Relaxed surfaces of Bi4SeS2 (R-3m)

Miller indices refer to the conventional cell with roughly a = 4.2 Å, c = 41.1 Å. A slab's termination, or an adsorbate's site, needn't be the most stable one. Unless it was free, the lattice is the bulk crystal's, which may come from another functional.

A (0001) slab (4 Bi, 2 S and 1 Se atoms), relaxed in RPBE with the first 3 atoms held:
7
Lattice="4.2075 0 0 -2.1037 3.6438 0 0 0 25.2931" pbc="T T F"
Se 2.104 1.215 10.506
Bi 0 0 12.4
S 0 2.429 13.782
S 0 0 7.131
Bi 0 2.429 8.493
Bi 2.104 1.215 18.403
Bi 0 0 20.221

A (0001) slab (4 Bi, 2 S and 1 Se atoms), relaxed in RPBE with the first 4 atoms held:
7
Lattice="4.2075 0 0 -2.1037 3.6438 0 0 0 25.2931" pbc="T T F"
Bi 0 0 3.822
Bi 2.104 1.215 5.641
S 0 2.429 10.261
Bi 0 0 11.643
Se 2.104 1.215 13.61
Bi 0 2.429 15.607
S 0 0 16.973

A (0001) slab with N added as an adsorbate (12 Bi, 1 N, 6 S and 3 Se atoms), relaxed in RPBE with the first 15 atoms held:
22
Lattice="0 7.2876 0 -6.3112 3.6438 0 0 0 25.2931" pbc="T T F"
S 0 0 5.881
S -2.104 3.644 5.881
S -4.207 7.288 5.881
Bi -4.207 2.429 7.243
Bi 0 2.429 7.243
Bi -2.104 6.073 7.243
Se -2.104 1.215 9.256
Se -4.207 4.858 9.256
Se 0 4.858 9.256
Bi 0 0 11.15
Bi -2.104 3.644 11.15
Bi -4.207 7.288 11.15
S -4.207 2.429 12.532
S 0 2.429 12.532
S -2.104 6.073 12.532
Bi -2.274 7.365 16.542
Bi -0.028 3.298 16.968
Bi -3.72 4.546 17.414
Bi -0.024 6.193 18.102
N -2.775 8.033 18.603
Bi -2.03 2.708 19.271
Bi -4.445 6.829 19.411

A (0001) slab with N added as an adsorbate (12 Bi, 1 N, 6 S and 3 Se atoms), relaxed in RPBE with the first 12 atoms held:
22
Lattice="0 7.2876 0 -6.3112 3.6438 0 0 0 25.2931" pbc="T T F"
Bi 0 0 3.822
Bi -2.104 3.644 3.822
Bi -4.207 7.288 3.822
Bi -2.104 1.215 5.641
Bi -4.207 4.858 5.641
Bi 0 4.858 5.641
S -4.207 2.429 10.261
S 0 2.429 10.261
S -2.104 6.073 10.261
Bi 0 0 11.643
Bi -2.104 3.644 11.643
Bi -4.207 7.288 11.643
Se -4.227 4.922 13.623
Se -6.266 8.453 13.623
Se -2.154 8.473 13.55
Bi -4.117 2.554 15.563
Bi -1.951 6.089 15.563
Bi -0.078 2.384 15.75
S -2.176 3.713 17.004
S -6.288 10.834 17.004
S -3.746 7.554 17.304
N -5.12 6.761 17.4

A (0001) slab (12 Bi, 6 S and 3 Se atoms), relaxed in RPBE with the first 15 atoms held:
21
Lattice="0 7.2876 0 -6.3112 3.6438 0 0 0 25.2931" pbc="T T F"
S 0 0 5.881
S -2.104 3.644 5.881
S -4.207 7.288 5.881
Bi -4.207 2.429 7.243
Bi 0 2.429 7.243
Bi -2.104 6.073 7.243
Se -2.104 1.215 9.256
Se -4.207 4.858 9.256
Se 0 4.858 9.256
Bi 0 0 11.15
Bi -2.104 3.644 11.15
Bi -4.207 7.288 11.15
S -4.207 2.429 12.532
S 0 2.429 12.532
S -2.104 6.073 12.532
Bi -2.297 1.677 17.303
Bi -4.401 5.321 17.303
Bi -0.194 5.321 17.303
Bi -0.194 0.462 19.119
Bi -2.297 4.105 19.118
Bi -4.401 7.749 19.119

A (0001) slab with H added as an adsorbate (12 Bi, 1 H, 6 S and 3 Se atoms), relaxed in RPBE with the first 12 atoms held:
22
Lattice="0 7.2876 0 -6.3112 3.6438 0 0 0 25.2931" pbc="T T F"
Bi 0 0 3.822
Bi -2.104 3.644 3.822
Bi -4.207 7.288 3.822
Bi -2.104 1.215 5.641
Bi -4.207 4.858 5.641
Bi 0 4.858 5.641
S -4.207 2.429 10.261
S 0 2.429 10.261
S -2.104 6.073 10.261
Bi 0 0 11.643
Bi -2.104 3.644 11.643
Bi -4.207 7.288 11.643
Se -2.098 1.22 13.678
Se -4.207 4.843 13.686
Se -0.005 4.863 13.678
Bi -0.075 2.386 15.628
Bi -4.207 2.59 15.575
Bi -2.028 6.029 15.628
S -2.1 3.636 17
S -0.004 7.28 17
S -4.207 6.884 17.344
H -4.207 5.796 18.162

A (0001) slab with H added as an adsorbate (12 Bi, 1 H, 6 S and 3 Se atoms), relaxed in RPBE with the first 12 atoms held:
22
Lattice="0 7.2876 0 -6.3112 3.6438 0 0 0 25.2931" pbc="T T F"
Bi 0 0 3.822
Bi -2.104 3.644 3.822
Bi -4.207 7.288 3.822
Bi -2.104 1.215 5.641
Bi -4.207 4.858 5.641
Bi 0 4.858 5.641
S -4.207 2.429 10.261
S 0 2.429 10.261
S -2.104 6.073 10.261
Bi 0 0 11.643
Bi -2.104 3.644 11.643
Bi -4.207 7.288 11.643
Se -2.102 1.216 13.706
Se -4.213 4.857 13.701
Se -6.31 8.517 13.7
Bi -2.253 5.975 15.592
Bi -6.307 6.239 15.6
Bi -4.04 9.612 15.593
S -2.099 3.644 17.032
S -4.204 7.287 17.032
S -0.024 0.036 17.052
H -0.127 0.158 18.404

A (0001) slab (12 Bi, 6 S and 3 Se atoms), relaxed in RPBE with the first 12 atoms held:
21
Lattice="0 7.2876 0 -6.3112 3.6438 0 0 0 25.2931" pbc="T T F"
Bi 0 0 3.822
Bi -2.104 3.644 3.822
Bi -4.207 7.288 3.822
Bi -2.104 1.215 5.641
Bi -4.207 4.858 5.641
Bi 0 4.858 5.641
S -4.207 2.429 10.261
S 0 2.429 10.261
S -2.104 6.073 10.261
Bi 0 0 11.643
Bi -2.104 3.644 11.643
Bi -4.207 7.288 11.643
Se -4.207 4.853 13.609
Se -6.311 8.498 13.608
Se -2.104 8.498 13.608
Bi -0.001 2.42 15.609
Bi -2.103 6.064 15.609
Bi -4.207 9.708 15.608
S -2.104 3.636 16.972
S -4.207 7.279 16.971
S 0 7.279 16.972

A (0001) slab with OH added as an adsorbate (12 Bi, 1 H, 1 O, 6 S and 3 Se atoms), relaxed in RPBE with the first 15 atoms held:
23
Lattice="0 7.2876 0 -6.3112 3.6438 0 0 0 25.2931" pbc="T T F"
S 0 0 5.881
S -2.104 3.644 5.881
S -4.207 7.288 5.881
Bi -4.207 2.429 7.243
Bi 0 2.429 7.243
Bi -2.104 6.073 7.243
Se -2.104 1.215 9.256
Se -4.207 4.858 9.256
Se 0 4.858 9.256
Bi 0 0 11.15
Bi -2.104 3.644 11.15
Bi -4.207 7.288 11.15
S -4.207 2.429 12.532
S 0 2.429 12.532
S -2.104 6.073 12.532
Bi -4.15 4.895 17.337
Bi -0.063 4.895 17.341
Bi -2.106 8.434 17.337
Bi -2.11 3.716 19.284
Bi -4.157 7.258 19.275
Bi -0.065 7.257 19.284
O -2.092 6.066 20.445
H -2.085 6.062 21.42

A (0001) slab with OH added as an adsorbate (12 Bi, 1 H, 1 O, 6 S and 3 Se atoms), relaxed in RPBE with the first 15 atoms held:
23
Lattice="0 7.2876 0 -6.3112 3.6438 0 0 0 25.2931" pbc="T T F"
S 0 0 5.881
S -2.104 3.644 5.881
S -4.207 7.288 5.881
Bi -4.207 2.429 7.243
Bi 0 2.429 7.243
Bi -2.104 6.073 7.243
Se -2.104 1.215 9.256
Se -4.207 4.858 9.256
Se 0 4.858 9.256
Bi 0 0 11.15
Bi -2.104 3.644 11.15
Bi -4.207 7.288 11.15
S -4.207 2.429 12.532
S 0 2.429 12.532
S -2.104 6.073 12.532
Bi -2.453 8.321 17.337
Bi -3.292 4.665 17.412
Bi -6.017 7.235 17.414
Bi -6.053 10.403 17.823
Bi -1.818 3.048 19.488
Bi -3.88 6.763 19.488
O -6.264 10.534 19.973
H -5.489 10.106 20.377

A (0001) slab with OH added as an adsorbate (12 Bi, 1 H, 1 O, 6 S and 3 Se atoms), relaxed in RPBE with the first 15 atoms held:
23
Lattice="0 7.2876 0 -6.3112 3.6438 0 0 0 25.2931" pbc="T T F"
S 0 0 5.881
S -2.104 3.644 5.881
S -4.207 7.288 5.881
Bi -4.207 2.429 7.243
Bi 0 2.429 7.243
Bi -2.104 6.073 7.243
Se -2.104 1.215 9.256
Se -4.207 4.858 9.256
Se 0 4.858 9.256
Bi 0 0 11.15
Bi -2.104 3.644 11.15
Bi -4.207 7.288 11.15
S -4.207 2.429 12.532
S 0 2.429 12.532
S -2.104 6.073 12.532
H -4.157 2.408 15.38
O -4.158 9.687 16.357
Bi -4.166 4.71 17.451
Bi -6.206 8.472 17.479
Bi -2.129 8.474 17.472
Bi -2.125 3.552 19.411
Bi -4.164 7.297 19.422
Bi -6.205 10.84 19.413
